Relaxed structures: Pm-3m ScPt3(100) on C2/m As2Te3(100)

5 cells of ScPt3(100) on 2 of As2Te3(100), with [010] along [010]; the film is strained by +1.2% and +0.9% in the plane and −0.9% along its normal. The learned potential PET-MAD placed the film on the substrate, for up to three pairs of terminations. DFT then relaxed up to 6 Å on each side of the interface, with the rest of the substrate held and the rest of the film rigid, and the same atoms of each slab alone.

The interface (32 As, 45 Pt, 15 Sc and 48 Te atoms), relaxed in r2SCAN+rVV10:
140
Lattice="4.0217 0 0 0 20.045 0 0 0 53.76" pbc="T T F"
Te 2.009 5.13 6.915
Te 2.009 15.152 6.915
As 4.021 6.503 8.115
As 4.021 16.526 8.115
Te 4.013 1.828 8.329
Te 4.013 11.85 8.329
As 2.002 3.485 9.455
As 2.002 13.507 9.455
Te 2.004 8.779 9.762
Te 2.004 18.802 9.762
Te 4.019 5.363 10.479
Te 4.019 15.385 10.479
As 4.012 0.605 10.79
As 4.012 10.628 10.79
Te 2.004 2.265 11.91
Te 2.004 12.288 11.91
As 2.011 7.554 12.085
As 2.011 17.576 12.085
Te 0 8.959 13.292
Te 0 18.982 13.292
Te 0 4.615 14.284
Te 0 14.637 14.284
As 2.011 6.02 15.491
As 2.011 16.042 15.491
Te 2.011 1.298 15.667
Te 2.011 11.32 15.667
As 0 2.949 16.776
As 0 12.971 16.776
Te 0 8.182 17.046
Te 0 18.204 17.046
Te 2.011 4.8 17.833
Te 2.011 14.823 17.833
As 2.011 0.011 18.103
As 2.011 10.034 18.103
Te 0 1.662 19.212
Te 0 11.685 19.212
As 0 6.962 19.388
As 0 16.985 19.388
Te 2.011 8.367 20.595
Te 2.011 18.39 20.595
Te 2.011 4.023 21.587
Te 2.011 14.046 21.587
As 0 5.428 22.794
As 0 15.45 22.794
Te 0 0.706 22.97
Te 0 10.728 22.97
As 2.011 2.357 24.079
As 2.011 12.379 24.079
Te 2.011 7.59 24.348
Te 2.011 17.612 24.348
Te 0 4.208 25.136
Te 0 14.231 25.136
As 0 9.442 25.406
As 0 19.464 25.406
Te 2.011 1.07 26.515
Te 2.011 11.093 26.515
As 2.011 6.37 26.691
As 2.011 16.393 26.691
Te 0 7.775 27.898
Te 0 17.798 27.898
Te 0 3.431 28.889
Te 0 13.454 28.889
Te 2.069 0.037 29.663
As 2.008 15.008 29.951
Te 1.98 10.241 30.601
As 2.248 5.175 30.677
As 0.122 1.838 30.909
As 4.018 11.959 31.168
Te 3.897 17.119 31.747
Te 0.145 6.66 31.907
As 1.928 18.919 31.97
Te 1.948 14.133 32.348
Te 2.123 3.241 32.442
Te 3.21 11.452 34.787
Te 1.337 17.072 34.848
Te 2.578 6.769 34.876
As 1.451 9.447 34.89
As 3.697 15.104 35.133
Te 0.389 0.372 35.295
As 0.439 4.122 35.434
Pt 0.435 6.226 36.76
Pt 2.429 0.332 37.041
Pt 2.446 4.262 36.98
Pt 2.489 8.43 36.974
Pt 0.454 10.378 36.975
Pt 2.515 16.238 37.018
Pt 0.441 18.339 36.985
Pt 0.435 2.317 37.069
Pt 2.406 12.313 37.122
Pt 0.513 14.186 37.139
Sc 2.457 6.327 38.903
Pt 0.447 8.3 38.928
Pt 0.435 0.271 38.989
Sc 2.452 2.319 39.004
Pt 0.443 4.338 38.969
Sc 2.464 10.31 39.004
Pt 0.464 16.348 38.992
Sc 2.458 18.332 38.973
Pt 0.478 12.307 39.07
Sc 2.51 14.327 39.062
Pt 2.458 0.293 40.936
Pt 0.447 2.309 40.933
Pt 2.459 4.327 40.939
Pt 0.448 6.317 40.908
Pt 2.462 8.289 40.921
Pt 0.455 10.281 40.962
Pt 2.478 12.303 40.977
Pt 0.472 14.343 40.968
Pt 2.47 16.348 40.95
Pt 0.452 18.335 40.95
Pt 0.456 0.294 42.9
Sc 2.464 2.296 42.9
Pt 0.456 4.303 42.9
Sc 2.464 6.305 42.9
Pt 0.456 8.312 42.9
Sc 2.464 10.314 42.9
Pt 0.456 12.321 42.9
Sc 2.464 14.323 42.9
Pt 0.456 16.33 42.9
Sc 2.464 18.332 42.9
Pt 2.467 0.293 44.878
Pt 0.455 2.299 44.878
Pt 2.467 4.302 44.878
Pt 0.455 6.308 44.878
Pt 2.467 8.311 44.878
Pt 0.455 10.317 44.878
Pt 2.467 12.32 44.878
Pt 0.455 14.326 44.878
Pt 2.467 16.329 44.878
Pt 0.455 18.335 44.878
Pt 0.453 0.293 46.795
Pt 0.453 4.302 46.795
Pt 0.453 8.311 46.795
Pt 0.453 12.32 46.795
Pt 0.453 16.329 46.795
Sc 2.467 2.297 46.859
Sc 2.467 6.306 46.859
Sc 2.467 10.315 46.859
Sc 2.467 14.324 46.859
Sc 2.467 18.333 46.859

The strained slab of Pm-3m ScPt3(100) alone (45 Pt and 15 Sc atoms), relaxed in r2SCAN+rVV10:
60
Lattice="4.0217 0 0 0 20.045 0 0 0 23.04" pbc="T T F"
Pt 2.47 0.301 6.654
Pt 0.459 2.306 6.652
Pt 2.47 4.311 6.654
Pt 0.459 6.315 6.652
Pt 2.47 8.319 6.654
Pt 0.459 10.324 6.652
Pt 2.47 12.328 6.654
Pt 0.459 14.333 6.652
Pt 2.47 16.338 6.654
Pt 0.459 18.342 6.652
Pt 0.459 0.301 8.534
Sc 2.47 2.306 8.479
Pt 0.459 4.311 8.534
Sc 2.47 6.315 8.479
Pt 0.459 8.32 8.534
Sc 2.47 10.324 8.479
Pt 0.459 12.329 8.534
Sc 2.47 14.333 8.479
Pt 0.459 16.337 8.534
Sc 2.47 18.342 8.479
Pt 2.47 0.302 10.471
Pt 0.459 2.307 10.487
Pt 2.47 4.311 10.471
Pt 0.459 6.315 10.487
Pt 2.47 8.32 10.471
Pt 0.459 10.325 10.487
Pt 2.47 12.329 10.471
Pt 0.459 14.333 10.487
Pt 2.47 16.337 10.471
Pt 0.459 18.343 10.487
Pt 0.461 0.303 12.424
Sc 2.469 2.305 12.424
Pt 0.461 4.312 12.424
Sc 2.469 6.314 12.424
Pt 0.461 8.321 12.424
Sc 2.469 10.323 12.424
Pt 0.461 12.33 12.424
Sc 2.469 14.332 12.424
Pt 0.461 16.339 12.424
Sc 2.469 18.341 12.424
Pt 2.472 0.302 14.402
Pt 0.46 2.308 14.402
Pt 2.472 4.311 14.402
Pt 0.46 6.317 14.402
Pt 2.472 8.32 14.402
Pt 0.46 10.326 14.402
Pt 2.472 12.329 14.402
Pt 0.46 14.335 14.402
Pt 2.472 16.338 14.402
Pt 0.46 18.344 14.402
Pt 0.458 0.302 16.32
Pt 0.458 4.311 16.32
Pt 0.458 8.32 16.32
Pt 0.458 12.329 16.32
Pt 0.458 16.338 16.32
Sc 2.471 2.306 16.383
Sc 2.471 6.315 16.383
Sc 2.471 10.324 16.383
Sc 2.471 14.333 16.383
Sc 2.471 18.342 16.383

The interface (32 As, 45 Pt, 15 Sc and 48 Te atoms), relaxed in r2SCAN+rVV10:
140
Lattice="4.0217 0 0 0 20.045 0 0 0 53.76" pbc="T T F"
Te 2.009 5.13 6.985
Te 2.009 15.152 6.985
As 4.021 6.503 8.185
As 4.021 16.526 8.185
Te 4.013 1.828 8.399
Te 4.013 11.85 8.399
As 2.002 3.485 9.525
As 2.002 13.507 9.525
Te 2.004 8.779 9.832
Te 2.004 18.802 9.832
Te 4.019 5.363 10.549
Te 4.019 15.385 10.549
As 4.012 0.605 10.86
As 4.012 10.628 10.86
Te 2.004 2.265 11.98
Te 2.004 12.288 11.98
As 2.011 7.554 12.155
As 2.011 17.576 12.155
Te 0 8.959 13.362
Te 0 18.982 13.362
Te 0 4.615 14.354
Te 0 14.637 14.354
As 2.011 6.02 15.561
As 2.011 16.042 15.561
Te 2.011 1.298 15.737
Te 2.011 11.32 15.737
As 0 2.949 16.846
As 0 12.971 16.846
Te 0 8.182 17.116
Te 0 18.204 17.116
Te 2.011 4.8 17.903
Te 2.011 14.823 17.903
As 2.011 0.011 18.173
As 2.011 10.034 18.173
Te 0 1.662 19.282
Te 0 11.685 19.282
As 0 6.962 19.458
As 0 16.985 19.458
Te 2.011 8.367 20.665
Te 2.011 18.39 20.665
Te 2.011 4.023 21.657
Te 2.011 14.046 21.657
As 0 5.428 22.864
As 0 15.45 22.864
Te 0 0.706 23.039
Te 0 10.728 23.039
As 2.011 2.357 24.148
As 2.011 12.379 24.148
Te 2.011 7.59 24.418
Te 2.011 17.612 24.418
Te 0 4.208 25.206
Te 0 14.231 25.206
As 0 9.442 25.476
As 0 19.464 25.476
Te 2.011 1.07 26.585
Te 2.011 11.093 26.585
As 2.011 6.37 26.761
As 2.011 16.393 26.761
Te 0 7.775 27.968
Te 0 17.798 27.968
Te 0 3.431 28.959
Te 0 13.454 28.959
Te 2.171 10.081 30.022
As 1.693 5.165 30.117
As 2.021 14.88 30.092
Te 2.127 0.191 30.532
As 3.93 2.136 31.3
Te 3.936 6.728 31.545
As 0.187 10.861 31.66
Te 4.003 17.168 31.771
As 1.357 8.748 32.338
Te 2.08 3.869 32.389
Te 2.026 13.652 32.478
As 2.087 19.158 33.024
As 0.011 15.282 33.574
Te 0.016 0.762 34.394
Te 3.93 7.784 34.815
As 0.05 5.169 34.92
Te 3.961 11.3 35.149
Te 1.991 16.921 35.219
Pt 3.969 0.966 36.998
Sc 1.939 6.888 37.049
Sc 1.958 2.944 37.082
Pt 3.969 9.006 37.099
Pt 3.985 16.946 37.088
Sc 1.959 19.106 37.101
Pt 3.96 4.853 37.195
Sc 1.955 10.972 37.185
Pt 3.97 12.963 37.176
Sc 1.961 14.773 37.154
Pt 1.96 0.938 39.011
Pt 3.962 6.955 39.036
Pt 1.957 8.903 39.047
Pt 1.965 16.958 38.979
Pt 3.972 18.981 39.017
Pt 3.97 2.881 39.057
Pt 1.955 4.919 39.054
Pt 3.968 10.902 39.099
Pt 1.959 12.925 39.128
Pt 3.972 14.934 39.054
Pt 3.971 0.898 41.02
Sc 1.959 2.907 41.027
Pt 3.969 4.923 41.01
Sc 1.956 6.923 41.022
Pt 3.969 8.913 41.031
Sc 1.958 10.907 41.046
Pt 3.969 12.924 41.042
Sc 1.96 14.959 41.029
Pt 3.971 16.952 40.986
Sc 1.96 18.953 41.005
Pt 1.959 0.908 42.961
Pt 3.969 2.912 42.962
Pt 1.959 4.917 42.961
Pt 3.969 6.921 42.962
Pt 1.959 8.926 42.961
Pt 3.969 10.93 42.962
Pt 1.959 12.935 42.961
Pt 3.969 14.939 42.962
Pt 1.959 16.944 42.961
Pt 3.969 18.948 42.962
Pt 3.97 0.908 44.904
Pt 3.97 4.917 44.904
Pt 3.97 8.926 44.904
Pt 3.97 12.935 44.904
Pt 3.97 16.944 44.904
Sc 1.962 2.914 44.968
Sc 1.962 6.923 44.968
Sc 1.962 10.931 44.968
Sc 1.962 14.941 44.968
Sc 1.962 18.95 44.968
Pt 1.959 0.908 46.792
Pt 3.97 2.912 46.793
Pt 1.959 4.917 46.792
Pt 3.97 6.921 46.793
Pt 1.959 8.926 46.792
Pt 3.97 10.93 46.793
Pt 1.959 12.935 46.792
Pt 3.97 14.939 46.793
Pt 1.959 16.944 46.792
Pt 3.97 18.948 46.793

The strained slab of Pm-3m ScPt3(100) alone (45 Pt and 15 Sc atoms), relaxed in r2SCAN+rVV10:
60
Lattice="4.0217 0 0 0 20.045 0 0 0 23.04" pbc="T T F"
Sc 1.958 2.913 6.724
Sc 1.959 6.922 6.724
Sc 1.959 10.931 6.724
Sc 1.959 14.94 6.724
Sc 1.959 18.949 6.724
Pt 3.969 0.909 6.751
Pt 3.969 4.918 6.751
Pt 3.969 8.927 6.751
Pt 3.969 12.936 6.751
Pt 3.969 16.945 6.751
Pt 1.958 0.909 8.637
Pt 1.958 4.918 8.637
Pt 1.958 8.927 8.637
Pt 1.958 12.936 8.637
Pt 1.958 16.945 8.637
Pt 3.969 2.913 8.652
Pt 3.969 6.922 8.652
Pt 3.969 10.931 8.652
Pt 3.969 14.94 8.652
Pt 3.969 18.949 8.652
Pt 3.969 0.909 10.6
Sc 1.958 2.913 10.608
Pt 3.969 4.918 10.6
Sc 1.958 6.922 10.608
Pt 3.969 8.927 10.6
Sc 1.958 10.931 10.608
Pt 3.969 12.936 10.6
Sc 1.958 14.94 10.608
Pt 3.969 16.945 10.6
Sc 1.958 18.949 10.608
Pt 1.958 0.909 12.549
Pt 3.969 2.913 12.549
Pt 1.958 4.918 12.549
Pt 3.969 6.922 12.549
Pt 1.958 8.927 12.549
Pt 3.969 10.931 12.549
Pt 1.958 12.936 12.549
Pt 3.969 14.94 12.549
Pt 1.958 16.945 12.549
Pt 3.969 18.949 12.549
Pt 3.969 0.909 14.491
Pt 3.969 4.918 14.491
Pt 3.969 8.927 14.491
Pt 3.969 12.936 14.491
Pt 3.969 16.945 14.491
Sc 1.962 2.914 14.556
Sc 1.962 6.923 14.556
Sc 1.962 10.932 14.556
Sc 1.962 14.941 14.556
Sc 1.962 18.95 14.556
Pt 1.959 0.909 16.38
Pt 3.969 2.913 16.38
Pt 1.959 4.918 16.38
Pt 3.969 6.921 16.38
Pt 1.959 8.927 16.38
Pt 3.969 10.931 16.38
Pt 1.959 12.936 16.38
Pt 3.969 14.94 16.38
Pt 1.959 16.945 16.38
Pt 3.969 18.948 16.38
